Relaxed point defects in AlSiCN (Pmc21)

Each is one defect in a periodic cell, named by the atoms that it adds and removes. Nearby atoms may have rearranged, and its site needn't be the most stable one. Unless it was free, the lattice is the bulk crystal's, which may come from another functional.

One interstitial N atom (Al16C16N17Si16, charge +1), relaxed in r2SCAN+rVV10:
65
Lattice="-6.1807 5.3918 4.9738 -6.1807 5.3918 -4.9738 -6.1807 -5.3918 4.9738" pbc="T T T"
N -7.73 4.562 -3.159
Al -6.194 3.586 -2.524
Si -7.76 6.237 -2.487
N -4.623 0.786 -0.681
N -1.534 0.784 -0.662
N -10.804 6.186 -0.672
N -7.729 6.177 -0.659
N -10.772 0.801 -0.647
C -9.281 3.712 -0.543
C -6.188 3.666 -0.536
Al -9.164 1.794 -0.278
Al -6.159 1.755 -0.028
Al -3.079 1.761 -0.036
Si -10.833 4.52 -0.011
Si -7.725 4.498 -0.001
Al -9.268 7.162 -0.026
N -8.627 1.647 1.559
N -7.659 -0.906 1.806
N -10.795 -0.802 1.846
N -4.605 -0.839 1.807
N -13.901 4.562 1.796
N -7.726 4.585 1.821
N -10.895 4.688 1.79
C -12.426 1.661 1.95
C -6.058 1.656 1.944
C -3.07 1.678 1.938
C -12.37 7.109 1.906
C -9.259 7.076 1.953
C -9.77 1.997 2.122
Al -3.077 -1.798 2.439
Si -7.479 0.709 2.45
Al -12.349 3.582 2.429
Al -9.36 3.85 2.424
Si -13.866 6.23 2.442
Al -6.124 -1.854 2.458
Al -9.25 -1.805 2.458
Si -4.56 0.841 2.489
Al -6.187 3.571 2.455
Si -10.838 6.317 2.471
Si -7.712 6.265 2.497
Si -11.022 0.78 2.635
N -7.739 0.778 4.235
N -13.832 6.132 4.249
C -9.278 -1.719 4.433
C -6.176 -1.716 4.429
N -10.856 0.752 4.398
C -15.437 3.679 4.441
C -12.333 3.65 4.411
C -9.258 3.667 4.401
C -6.158 3.701 4.429
Al -6.161 -3.631 4.947
Al -9.278 1.753 4.942
Al -6.169 1.787 4.903
Si -13.873 4.464 4.938
Si -10.823 -0.937 5.01
Si -7.732 -0.917 4.956
Al -12.386 1.765 4.981
Si -16.97 4.511 4.979
Si -10.814 4.492 4.954
Si -7.704 4.497 4.961
N -10.811 -0.851 6.817
C -12.342 1.653 6.942
C -9.256 1.663 6.942
Al -9.258 -1.814 7.431
Si -10.809 0.826 7.461

One interstitial N atom (Al16C16N17Si16, charge +3), loosely relaxed in r2SCAN+rVV10:
65
Lattice="-6.1807 5.3918 4.9738 -6.1807 5.3918 -4.9738 -6.1807 -5.3918 4.9738" pbc="T T T"
N -7.725 4.525 -3.138
Al -6.169 3.573 -2.49
Si -7.672 6.175 -2.5
N -7.723 0.778 -0.651
N -10.845 6.137 -0.665
N -7.696 6.136 -0.664
Al -9.27 7.136 -0.697
N -10.819 0.777 -0.65
N -4.614 0.761 -0.643
N -1.567 0.76 -0.64
C -9.271 3.661 -0.508
C -6.176 3.664 -0.523
Al -9.27 1.75 -0.014
Al -6.189 1.77 -0.022
Al -3.091 1.763 0.04
Si -10.818 4.46 0.004
Si -7.723 4.46 0.004
C -9.247 7.783 1.723
N -4.635 -0.866 1.833
N -10.875 -0.76 1.839
N -7.658 -0.751 1.838
N -10.843 4.487 1.846
N -7.706 4.493 1.848
N -13.904 4.572 1.849
C -12.389 1.674 1.941
C -6.152 1.68 1.941
N -9.284 6.587 1.916
C -9.271 1.636 1.97
C -12.337 7.046 1.968
C -3.09 1.658 2.078
Al -6.191 -1.816 2.484
Al -3.09 -1.829 2.485
Si -4.69 0.784 2.472
Si -10.855 0.912 2.511
Si -7.683 0.916 2.51
Al -12.407 3.538 2.478
Al -9.274 3.528 2.479
Al -6.136 3.542 2.479
Si -13.922 6.249 2.511
Al -9.263 -1.3 2.592
Si -11.013 6.039 2.588
Si -7.53 6.042 2.593
N -10.825 0.784 4.33
N -7.715 0.784 4.33
C -9.271 3.651 4.443
C -9.272 -1.716 4.486
C -6.185 -1.727 4.45
C -15.45 3.682 4.489
C -12.364 3.661 4.454
C -6.177 3.663 4.455
Al -6.172 -3.622 4.953
Si -10.844 -0.89 5.001
Si -7.699 -0.891 5.001
Al -12.371 1.751 4.959
Al -9.27 1.751 4.961
Al -6.17 1.751 4.959
Si -10.806 4.435 5
Si -7.736 4.432 5.003
Si -17.024 4.509 5
Si -13.875 4.511 5
N -10.82 -0.818 6.824
C -12.388 1.656 6.943
C -9.271 1.669 6.936
Al -9.272 -1.745 7.395
Si -10.801 0.858 7.486

One interstitial N atom (Al16C16N17Si16, charge -1), loosely relaxed in r2SCAN+rVV10:
65
Lattice="-6.1807 5.3918 4.9738 -6.1807 5.3918 -4.9738 -6.1807 -5.3918 4.9738" pbc="T T T"
N -7.725 4.569 -3.144
Al -6.203 3.575 -2.524
Si -7.687 6.244 -2.46
N -10.833 0.819 -0.655
N -7.726 0.806 -0.663
N -4.649 0.783 -0.698
N -1.573 0.816 -0.654
C -6.207 3.731 -0.566
N -10.797 6.169 -0.629
N -7.728 6.202 -0.636
C -9.276 3.692 -0.515
Al -9.269 1.783 0.013
Al -6.174 1.839 0.008
Al -3.149 1.781 0.02
Si -10.823 4.498 0.031
Si -7.734 4.521 0.022
Al -9.271 7.189 -0.021
N -10.861 -0.821 1.83
N -7.759 -0.768 1.834
N -4.614 -0.825 1.837
N -7.024 2.022 1.812
C -5.53 1.971 1.822
N -13.94 4.578 1.836
N -10.826 4.57 1.836
N -7.746 4.668 1.828
C -12.376 7.059 1.923
C -12.399 1.696 1.953
C -9.49 1.683 1.963
C -2.965 1.671 1.972
C -9.294 7.108 1.952
Al -9.245 3.583 2.446
Al -6.184 3.66 2.44
Al -9.315 -1.787 2.472
Al -3.077 -1.795 2.477
Al -6.195 -1.735 2.475
Si -4.459 0.837 2.531
Si -10.932 0.852 2.517
Si -7.999 0.872 2.512
Al -12.385 3.598 2.467
Si -13.921 6.257 2.491
Si -10.827 6.253 2.48
Si -7.749 6.309 2.501
N -10.857 0.812 4.338
N -7.76 0.801 4.298
C -15.477 3.707 4.436
C -9.28 3.697 4.431
C -6.205 3.701 4.423
C -9.304 -1.691 4.456
C -6.2 -1.683 4.457
C -12.382 3.701 4.453
Al -6.184 1.781 4.907
Al -6.207 -3.604 4.954
Si -10.853 -0.871 5.002
Si -7.754 -0.885 4.995
Al -12.384 1.799 4.981
Al -9.304 1.798 4.957
Si -17.023 4.521 4.971
Si -13.929 4.529 4.965
Si -10.825 4.519 4.967
Si -7.745 4.519 4.974
N -10.825 -0.699 6.799
C -9.271 1.712 6.933
C -12.382 1.751 6.956
Al -9.358 -1.816 7.42
Si -10.827 0.927 7.473

One interstitial N atom (Al16C16N17Si16, charge -3), loosely relaxed in r2SCAN+rVV10:
65
Lattice="-6.1807 5.3918 4.9738 -6.1807 5.3918 -4.9738 -6.1807 -5.3918 4.9738" pbc="T T T"
N -7.725 4.57 -3.158
Al -6.19 3.554 -2.544
Si -7.724 6.242 -2.437
N -7.725 0.755 -0.682
N -10.792 0.813 -0.642
N -4.658 0.813 -0.642
N -1.544 0.872 -0.604
C -9.344 3.736 -0.633
C -6.107 3.736 -0.632
N -10.767 6.194 -0.59
N -7.725 6.194 -0.636
Al -12.321 1.796 0.001
Al -3.128 1.796 0.001
Si -10.802 4.513 0.021
Al -9.24 7.167 0.023
Al -9.127 1.882 0.145
Al -6.321 1.881 0.144
Si -7.725 4.365 0.14
N -7.724 2.86 1.098
N -10.873 -0.851 1.795
N -4.577 -0.851 1.795
N -7.725 -0.83 1.826
N -13.905 4.544 1.85
N -10.769 4.568 1.842
N -7.725 4.91 1.906
C -12.367 7.037 1.915
C -12.381 1.672 1.972
C -3.068 1.672 1.972
C -9.305 7.183 2.004
C -9.404 1.52 2.097
C -6.046 1.519 2.096
Al -3.079 -1.838 2.429
Al -9.101 3.532 2.351
Al -6.348 3.531 2.351
Al -9.307 -1.724 2.478
Al -6.143 -1.725 2.478
Si -7.725 0.879 2.487
Al -12.322 3.583 2.47
Si -13.905 6.237 2.495
Si -10.812 6.267 2.516
Si -10.913 0.785 2.555
Si -4.536 0.785 2.554
Si -7.725 6.447 2.558
N -7.724 0.791 4.339
N -10.863 0.802 4.384
C -15.459 3.682 4.442
C -12.353 3.682 4.442
C -9.249 3.704 4.395
C -6.199 3.703 4.394
C -9.265 -1.672 4.467
C -6.183 -1.673 4.466
Al -9.281 1.783 4.892
Al -6.168 1.783 4.893
Si -17.009 4.519 4.95
Si -10.801 4.518 4.949
Si -10.828 -0.88 4.995
Si -7.724 -0.873 5.005
Al -12.39 1.774 4.996
Si -13.906 4.503 4.967
Si -7.724 4.534 4.952
N -10.86 -0.824 6.816
C -9.262 1.645 6.888
C -12.326 1.791 6.977
Al -9.308 -1.809 7.443
Si -10.819 0.876 7.49

One interstitial N atom (Al16C16N17Si16, charge -2, atomic moments summing to 0.7 μB), loosely relaxed in r2SCAN+rVV10:
65
Lattice="-6.1807 5.3918 4.9738 -6.1807 5.3918 -4.9738 -6.1807 -5.3918 4.9738" pbc="T T T"
N -7.72 4.575 -3.146
Al -6.186 3.572 -2.554
Si -7.709 6.247 -2.443
N -10.776 0.824 -0.639
N -4.653 0.801 -0.642
N -1.546 0.863 -0.596
C -9.374 3.771 -0.623
C -6.114 3.76 -0.626
N -10.785 6.205 -0.572
N -7.725 6.19 -0.627
Al -12.316 1.799 -0.002
Al -3.122 1.79 0.015
Si -10.838 4.525 0.03
Al -9.254 7.169 0.032
Al -6.226 1.763 0.089
Al -9.075 1.906 0.053
Si -7.779 4.443 0.091
N -7.514 2.865 0.808
N -4.595 -0.862 1.815
N -10.837 -0.803 1.808
N -7.743 -0.84 1.84
N -13.922 4.538 1.846
N -10.823 4.577 1.86
N -7.808 4.818 1.929
C -12.38 7.053 1.92
C -12.356 1.689 1.974
C -9.285 1.655 2.039
C -3.069 1.661 1.986
C -9.313 7.162 2.01
C -6.063 1.501 2.104
Al -6.342 3.508 2.31
Al -3.084 -1.833 2.438
Al -6.16 -1.755 2.485
Al -9.309 -1.746 2.493
Si -7.696 0.839 2.519
Si -10.84 0.853 2.522
Al -12.36 3.59 2.49
Al -9.226 3.626 2.455
Si -13.91 6.225 2.491
Si -10.833 6.275 2.511
Si -4.547 0.775 2.58
Si -7.748 6.403 2.568
N -7.735 0.784 4.346
N -13.89 6.098 4.271
N -10.819 0.818 4.351
C -9.265 3.713 4.447
C -6.2 3.715 4.392
C -9.276 -1.684 4.476
C -6.199 -1.678 4.467
C -15.47 3.671 4.452
C -12.359 3.667 4.466
Al -9.267 1.793 4.939
Al -6.176 1.799 4.9
Si -17.006 4.53 4.948
Si -10.813 -0.862 5.003
Si -7.736 -0.885 5.01
Al -12.375 1.763 4.994
Si -13.919 4.48 4.973
Si -10.817 4.509 4.982
Si -7.72 4.538 4.969
N -10.869 -0.832 6.815
C -9.27 1.644 6.914
C -12.35 1.74 6.976
Al -9.318 -1.818 7.453
Si -10.826 0.862 7.498

One interstitial C atom (Al16C17N16Si16, charge +2), loosely relaxed in r2SCAN+rVV10:
65
Lattice="-6.1807 5.3918 4.9738 -6.1807 5.3918 -4.9738 -6.1807 -5.3918 4.9738" pbc="T T T"
N -7.719 4.601 -3.113
Al -6.155 3.635 -2.519
Si -7.731 6.285 -2.455
Al -9.267 1.59 -0.779
N -10.897 0.77 -0.701
N -4.669 0.826 -0.624
N -1.554 0.825 -0.634
C -6.158 3.718 -0.552
N -10.782 6.163 -0.633
N -7.735 6.173 -0.638
C -9.296 3.591 -0.278
Al -6.284 1.841 0.045
Al -3.117 1.796 -0.009
Al -9.263 7.178 0.001
Si -10.901 4.526 0.07
Si -7.656 4.505 0.076
C -8.69 2.65 0.797
N -7.729 -0.767 1.828
N -10.78 -0.737 1.819
C -9.211 1.803 1.828
N -13.899 4.572 1.799
N -4.609 -0.802 1.873
N -10.838 4.623 1.875
N -7.688 4.678 1.886
C -12.342 7.121 1.917
C -12.379 1.723 1.962
C -6.145 1.703 2.009
C -3.083 1.701 1.97
C -9.276 7.115 1.98
Al -3.065 -1.74 2.428
Si -13.799 6.211 2.431
Al -9.266 -1.76 2.463
Al -6.176 -1.76 2.458
Si -10.852 0.93 2.468
Si -7.661 0.882 2.521
Si -4.606 0.886 2.521
Al -12.369 3.613 2.492
Al -6.175 3.618 2.483
Si -10.826 6.323 2.532
Si -7.722 6.343 2.522
Al -9.261 3.829 2.556
N -13.824 6.105 4.224
N -10.769 0.843 4.296
N -7.748 0.818 4.335
C -9.273 -1.693 4.432
C -6.2 -1.691 4.433
C -15.452 3.702 4.439
C -12.349 3.684 4.463
C -9.267 3.699 4.494
C -6.181 3.703 4.462
Si -10.8 -0.876 4.943
Al -12.363 1.784 4.928
Al -6.161 1.793 4.923
Al -6.201 -3.589 4.963
Si -7.743 -0.892 4.963
Al -9.263 1.796 5.011
Si -16.996 4.506 4.978
Si -13.894 4.488 4.974
Si -10.836 4.543 4.999
Si -7.705 4.54 4.996
N -10.819 -0.803 6.772
C -12.372 1.738 6.903
C -9.267 1.686 7.076
Al -9.272 -1.785 7.428
Si -10.917 0.832 7.416

One interstitial C atom (Al16C17N16Si16, charge +4), loosely relaxed in r2SCAN+rVV10:
65
Lattice="-6.1807 5.3918 4.9738 -6.1807 5.3918 -4.9738 -6.1807 -5.3918 4.9738" pbc="T T T"
N -7.707 4.604 -3.127
Al -6.18 3.594 -2.496
Si -7.836 6.205 -2.422
N -7.731 0.808 -0.626
N -4.631 0.808 -0.626
N -10.853 6.13 -0.618
N -7.719 6.175 -0.637
C -9.285 3.671 -0.514
C -6.182 3.669 -0.527
Al -9.277 1.77 0.007
Al -6.182 1.776 0.015
Al -3.087 1.769 0.011
Si -7.718 4.459 0.013
Al -12.362 7.172 0.016
Al -9.295 7.172 -0.022
Si -10.714 4.543 0.132
C -12.371 2.577 0.975
Al -6.182 -1.791 1.835
N -10.834 -0.789 1.844
N -7.736 4.549 1.821
N -7.756 -0.807 1.857
N -4.608 -0.806 1.856
N -13.933 4.615 1.93
N -10.79 4.618 1.927
C -9.289 7.093 1.94
C -9.253 1.685 1.991
C -6.183 1.674 1.988
C -3.108 1.685 1.997
C -12.36 1.752 1.994
C -12.365 7.082 1.988
Al -9.269 -1.801 2.48
Al -3.094 -1.798 2.478
Si -10.704 0.812 2.547
Si -7.703 0.853 2.533
Si -4.661 0.855 2.531
Al -15.475 3.584 2.509
Al -9.25 3.581 2.509
Al -6.182 3.579 2.477
Si -7.841 6.182 2.45
Si -13.915 6.317 2.535
Si -10.814 6.32 2.537
Al -12.36 3.873 2.697
Al -6.182 -3.755 4.066
N -10.826 0.785 4.332
N -16.94 6.146 4.275
N -7.786 6.143 4.279
N -7.689 0.738 4.356
C -9.261 -1.723 4.461
C -15.469 3.676 4.467
C -9.254 3.675 4.466
C -6.181 3.682 4.456
C -12.361 3.674 4.635
C -6.189 -1.937 4.926
Al -9.248 1.777 4.95
Si -10.825 -0.93 4.983
Al -12.362 1.689 4.977
Si -17.011 4.492 4.987
Si -7.713 4.488 4.99
Si -13.994 4.553 5.002
Si -10.728 4.553 5.001
Si -7.83 -0.852 5.105
N -10.81 -0.845 6.791
C -9.255 1.706 6.91
C -12.36 1.644 7.042
Si -10.699 0.788 7.419

One interstitial C atom (Al16C17N16Si16, charge -2), loosely relaxed in r2SCAN+rVV10:
65
Lattice="-6.1807 5.3918 4.9738 -6.1807 5.3918 -4.9738 -6.1807 -5.3918 4.9738" pbc="T T T"
N -7.726 4.564 -3.16
Al -6.204 3.562 -2.561
Si -7.662 6.232 -2.465
N -10.818 0.832 -0.666
N -4.667 0.778 -0.718
N -1.584 0.831 -0.667
N -10.807 6.169 -0.663
C -6.202 3.744 -0.619
N -7.724 6.202 -0.646
C -9.272 3.694 -0.529
Al -9.212 1.787 0.036
Al -3.188 1.786 0.031
Al -6.206 1.853 -0.013
Si -10.819 4.497 0.018
Si -7.722 4.512 0.016
Al -9.279 7.185 -0.043
N -10.864 -0.829 1.813
N -7.781 -0.807 1.814
N -4.62 -0.809 1.813
C -5.463 2.041 1.786
C -6.987 2.058 1.781
N -13.955 4.556 1.822
N -10.806 4.556 1.821
N -7.741 4.733 1.804
C -12.389 1.687 1.936
C -12.382 7.042 1.889
C -9.311 7.118 1.933
C -9.505 1.653 1.964
C -2.918 1.657 1.963
Al -9.151 3.536 2.417
Al -12.378 3.589 2.446
Al -6.202 3.695 2.447
Al -9.326 -1.787 2.463
Al -3.08 -1.789 2.463
Al -6.2 -1.717 2.461
Si -10.938 0.837 2.511
Si -7.983 0.868 2.494
Si -4.44 0.87 2.493
Si -13.932 6.241 2.458
Si -10.831 6.24 2.458
Si -7.759 6.344 2.488
N -10.865 0.808 4.33
N -7.778 0.776 4.31
N -13.915 6.168 4.257
C -9.313 -1.697 4.445
C -6.201 -1.681 4.445
C -15.488 3.699 4.411
C -12.381 3.69 4.432
C -9.275 3.697 4.409
C -6.202 3.721 4.426
Al -6.202 -3.604 4.94
Al -9.307 1.792 4.929
Al -6.203 1.779 4.864
Si -13.935 4.515 4.944
Si -10.827 4.516 4.942
Si -10.863 -0.881 4.99
Si -7.763 -0.896 4.991
Al -12.384 1.795 4.975
Si -17.017 4.532 4.959
Si -7.749 4.531 4.958
N -10.839 -0.668 6.781
C -9.273 1.723 6.906
C -12.381 1.776 6.952
Al -9.412 -1.846 7.395
Si -10.824 0.948 7.463

One interstitial C atom (Al16C17N16Si16, charge -4), loosely relaxed in r2SCAN+rVV10:
65
Lattice="-6.1807 5.3918 4.9738 -6.1807 5.3918 -4.9738 -6.1807 -5.3918 4.9738" pbc="T T T"
N -7.725 4.559 -3.168
Al -6.2 3.527 -2.56
Si -7.724 6.233 -2.442
N -10.806 0.81 -0.669
N -4.643 0.809 -0.67
N -7.725 6.191 -0.65
N -1.543 0.871 -0.631
C -9.323 3.697 -0.641
C -6.125 3.698 -0.64
N -10.721 6.174 -0.59
Al -12.329 1.806 -0.023
Al -3.12 1.805 -0.024
Si -10.781 4.498 0.01
Al -9.221 7.169 0.016
Al -9.169 1.856 0.167
Al -6.28 1.856 0.165
Si -7.724 4.265 0.197
C -7.724 2.711 1.284
N -10.904 -0.87 1.777
N -4.545 -0.87 1.778
N -7.725 -0.745 1.768
N -13.905 4.546 1.808
N -10.768 4.575 1.827
C -12.422 1.673 1.944
C -3.026 1.672 1.943
N -7.726 4.921 1.882
C -12.364 7.028 1.872
C -9.299 7.217 1.995
C -9.547 1.515 2.105
C -5.902 1.514 2.104
Si -7.725 1.12 2.329
Al -3.068 -1.866 2.413
Al -9.289 -1.663 2.446
Al -6.16 -1.663 2.446
Al -9.143 3.516 2.384
Al -6.305 3.516 2.384
Al -12.325 3.58 2.441
Si -13.905 6.233 2.457
Si -10.808 6.279 2.49
Si -7.725 6.456 2.528
Si -11 0.758 2.553
Si -4.45 0.758 2.552
N -13.905 6.153 4.247
N -7.724 0.838 4.28
C -9.27 -1.653 4.441
C -6.18 -1.653 4.441
N -10.908 0.781 4.384
C -15.46 3.686 4.416
C -12.35 3.685 4.416
C -9.251 3.707 4.39
C -6.197 3.707 4.39
Al -9.295 1.77 4.825
Al -6.154 1.77 4.826
Si -7.725 -0.825 4.949
Si -17.015 4.518 4.935
Si -13.905 4.52 4.938
Si -10.795 4.518 4.935
Si -7.724 4.534 4.937
Si -10.849 -0.893 4.984
Al -12.409 1.776 4.989
N -10.861 -0.818 6.801
C -9.266 1.635 6.845
C -12.33 1.825 6.968
Al -9.304 -1.812 7.414
Si -10.821 0.887 7.464

One interstitial C atom (Al16C17N16Si16, charge +1, atomic moments summing to 0.5 μB), loosely relaxed in r2SCAN+rVV10:
65
Lattice="-6.1807 5.3918 4.9738 -6.1807 5.3918 -4.9738 -6.1807 -5.3918 4.9738" pbc="T T T"
N -7.72 4.601 -3.109
Al -6.161 3.634 -2.514
Si -7.723 6.279 -2.443
Al -9.236 1.599 -0.75
N -10.88 0.771 -0.699
N -4.674 0.83 -0.622
N -1.549 0.836 -0.627
N -10.8 6.189 -0.635
N -7.73 6.175 -0.628
C -6.166 3.724 -0.549
C -9.327 3.651 -0.365
Al -6.321 1.85 0.043
Al -3.12 1.796 -0.008
Al -9.26 7.171 0.001
Si -10.89 4.545 0.064
Si -7.696 4.466 0.101
C -8.678 2.657 0.723
N -10.789 -0.751 1.823
N -7.727 -0.768 1.826
N -13.896 4.56 1.794
N -4.622 -0.791 1.87
C -9.223 1.831 1.885
N -10.826 4.617 1.875
N -7.693 4.678 1.906
C -12.338 7.115 1.916
C -12.37 1.713 1.963
C -6.157 1.709 2.005
C -3.082 1.696 1.972
C -9.274 7.114 1.982
Si -13.799 6.202 2.421
Al -9.268 -1.759 2.458
Al -6.176 -1.756 2.461
Al -3.078 -1.739 2.457
Si -10.815 0.939 2.454
Si -7.693 0.901 2.51
Si -4.618 0.891 2.519
Al -12.354 3.606 2.489
Al -6.181 3.625 2.485
Al -9.25 3.74 2.546
Si -10.82 6.31 2.535
Si -7.721 6.336 2.528
N -13.807 6.068 4.199
N -10.765 0.838 4.296
N -7.752 0.819 4.333
C -9.276 -1.694 4.43
C -6.197 -1.683 4.436
C -15.452 3.694 4.439
C -12.341 3.669 4.464
C -9.266 3.722 4.511
C -6.182 3.712 4.462
Si -10.806 -0.873 4.942
Al -12.357 1.771 4.933
Al -6.17 1.802 4.922
Al -6.188 -3.585 4.965
Si -7.744 -0.89 4.959
Al -9.264 1.812 5.002
Si -16.994 4.507 4.984
Si -13.888 4.475 4.971
Si -10.832 4.545 5.002
Si -7.711 4.547 5.006
N -10.817 -0.804 6.775
C -12.365 1.736 6.913
C -9.257 1.681 7.066
Al -9.27 -1.789 7.428
Si -10.9 0.836 7.421

One interstitial C atom (Al16C17N16Si16, charge -1, atomic moments summing to 0.5 μB), relaxed in r2SCAN+rVV10:
65
Lattice="-6.1807 5.3918 4.9738 -6.1807 5.3918 -4.9738 -6.1807 -5.3918 4.9738" pbc="T T T"
N -7.728 4.57 -3.166
Al -6.203 3.585 -2.56
Si -7.663 6.239 -2.466
N -10.824 0.824 -0.664
N -7.741 0.79 -0.707
N -4.663 0.79 -0.707
N -1.58 0.824 -0.664
N -10.81 6.181 -0.656
C -6.202 3.765 -0.613
N -7.729 6.205 -0.645
C -9.28 3.699 -0.532
Al -6.202 1.872 -0.097
Al -9.237 1.791 0.023
Al -3.165 1.79 0.02
Si -10.828 4.501 0.012
Si -7.734 4.518 0.009
Al -9.274 7.191 -0.035
N -10.86 -0.822 1.808
N -7.783 -0.808 1.82
N -4.622 -0.809 1.819
C -6.92 1.968 1.754
C -5.497 1.962 1.756
N -13.939 4.57 1.821
N -10.828 4.571 1.821
N -7.759 4.687 1.814
C -12.385 1.695 1.94
C -12.383 7.06 1.911
C -9.306 7.108 1.937
C -9.481 1.672 1.969
C -2.93 1.673 1.968
Al -9.243 3.578 2.429
Al -6.202 3.71 2.41
Al -9.326 -1.794 2.459
Al -3.081 -1.795 2.459
Al -6.203 -1.733 2.46
Si -10.928 0.847 2.508
Si -7.995 0.841 2.519
Si -4.416 0.84 2.518
Al -12.383 3.594 2.455
Si -13.935 6.252 2.463
Si -10.832 6.252 2.463
Si -7.759 6.325 2.493
N -10.858 0.813 4.33
N -7.776 0.789 4.317
C -9.306 -1.693 4.441
C -6.203 -1.681 4.441
C -15.48 3.704 4.416
C -12.383 3.697 4.441
C -9.285 3.704 4.415
C -6.202 3.707 4.398
Al -6.202 -3.602 4.942
Al -9.312 1.8 4.939
Al -6.203 1.782 4.892
Si -10.851 -0.874 4.983
Si -7.758 -0.891 4.986
Al -12.384 1.795 4.973
Si -17.017 4.527 4.953
Si -13.934 4.523 4.952
Si -10.832 4.523 4.951
Si -7.749 4.527 4.953
N -10.827 -0.706 6.788
C -9.28 1.715 6.911
C -12.383 1.751 6.948
Al -9.341 -1.812 7.404
Si -10.827 0.932 7.467

One interstitial C atom (Al16C17N16Si16, charge -3, atomic moments summing to 0.6 μB), relaxed in r2SCAN+rVV10:
65
Lattice="-6.1807 5.3918 4.9738 -6.1807 5.3918 -4.9738 -6.1807 -5.3918 4.9738" pbc="T T T"
N -7.724 4.564 -3.156
Al -6.199 3.542 -2.544
Si -7.724 6.238 -2.44
N -10.807 0.808 -0.67
N -4.642 0.808 -0.67
N -1.544 0.861 -0.637
C -9.315 3.678 -0.605
C -6.134 3.678 -0.605
N -10.738 6.174 -0.612
N -7.725 6.172 -0.644
Al -3.109 1.805 -0.023
Si -10.788 4.5 0.01
Al -9.227 7.164 0.005
Al -9.198 1.802 0.096
Al -6.251 1.801 0.095
Si -7.724 4.286 0.175
C -7.724 2.624 1.315
N -10.893 -0.849 1.795
N -4.556 -0.849 1.795
N -7.725 -0.739 1.776
N -13.905 4.557 1.801
N -10.773 4.582 1.829
C -12.427 1.684 1.945
C -3.022 1.684 1.944
N -7.725 4.88 1.882
C -12.363 7.041 1.884
C -9.295 7.2 1.985
C -9.535 1.569 2.056
C -5.915 1.568 2.056
Si -7.725 1.081 2.35
Al -3.069 -1.85 2.43
Al -9.287 -1.678 2.445
Al -6.162 -1.678 2.445
Al -12.332 3.589 2.442
Al -9.156 3.553 2.416
Al -6.293 3.553 2.416
Si -10.987 0.795 2.534
Si -4.462 0.795 2.533
Si -13.905 6.237 2.45
Si -10.808 6.28 2.486
Si -7.725 6.438 2.521
N -13.905 6.142 4.24
N -7.724 0.84 4.268
C -9.27 -1.658 4.437
C -6.179 -1.658 4.437
N -10.891 0.782 4.361
C -15.461 3.684 4.421
C -12.349 3.684 4.421
C -9.252 3.708 4.406
C -6.196 3.707 4.406
Al -9.291 1.774 4.849
Al -6.157 1.774 4.849
Si -7.725 -0.831 4.945
Si -17.012 4.516 4.947
Si -13.905 4.51 4.94
Si -10.798 4.516 4.947
Al -6.159 -3.586 4.951
Si -10.842 -0.892 4.984
Al -12.403 1.772 4.979
Si -7.724 4.535 4.954
N -10.856 -0.81 6.803
C -9.267 1.648 6.857
C -12.335 1.808 6.959
Al -9.297 -1.803 7.415
Si -10.821 0.888 7.46

One interstitial Al atom (Al17C16N16Si16, charge +3), loosely relaxed in r2SCAN+rVV10:
65
Lattice="-6.1807 5.3918 4.9738 -6.1807 5.3918 -4.9738 -6.1807 -5.3918 4.9738" pbc="T T T"
N -7.726 4.631 -3.131
Al -6.191 3.649 -2.529
Si -7.737 6.327 -2.518
N -10.939 0.762 -0.695
N -4.545 0.77 -0.684
N -1.552 0.79 -0.668
N -10.839 6.207 -0.667
N -7.736 6.308 -0.696
N -7.712 0.844 -0.635
Al -9.405 1.733 -0.568
C -9.217 3.716 -0.511
C -6.239 3.707 -0.507
Al -6.035 1.725 -0.26
Si -7.723 4.703 -0.115
Al -3.064 1.794 -0.025
Si -10.828 4.518 0.015
Al -12.364 7.167 0.034
Al -9.301 7.234 -0.044
Al -7.822 2.678 0.996
N -7.746 4.506 1.824
N -13.916 4.595 1.835
N -10.839 4.595 1.834
N -10.81 -0.773 1.852
N -7.74 -0.811 1.86
N -4.675 -0.77 1.856
C -9.232 1.745 1.946
C -6.268 1.743 1.89
C -3.122 1.722 1.95
C -9.27 7.075 1.924
C -12.359 1.724 1.956
C -12.353 7.102 2.023
Al -3.093 -1.711 2.418
Al -9.284 -1.799 2.464
Al -6.199 -1.802 2.468
Si -10.812 0.91 2.477
Si -4.666 0.91 2.481
Al -12.386 3.626 2.468
Si -13.886 6.249 2.487
Si -10.789 6.264 2.467
Si -7.745 6.265 2.49
Si -7.751 0.797 2.592
Al -9.408 3.658 2.631
Al -6.094 3.654 2.584
N -10.813 0.818 4.318
C -9.284 -1.696 4.438
C -6.179 -1.699 4.44
N -7.734 0.801 4.382
C -15.463 3.75 4.445
C -12.369 3.75 4.447
C -6.187 3.674 4.509
C -9.284 3.674 4.554
Al -12.354 1.844 4.922
Al -6.214 -3.598 4.959
Si -10.818 -0.873 4.979
Si -7.731 -0.903 4.993
Al -9.285 1.768 5.03
Si -17.01 4.517 5.012
Si -13.918 4.532 5.013
Si -10.829 4.519 5.02
Si -7.727 4.523 5.003
N -10.819 -0.806 6.794
C -12.399 1.68 6.888
C -9.301 1.703 7.071
Al -9.269 -1.764 7.442
Si -10.9 0.846 7.429
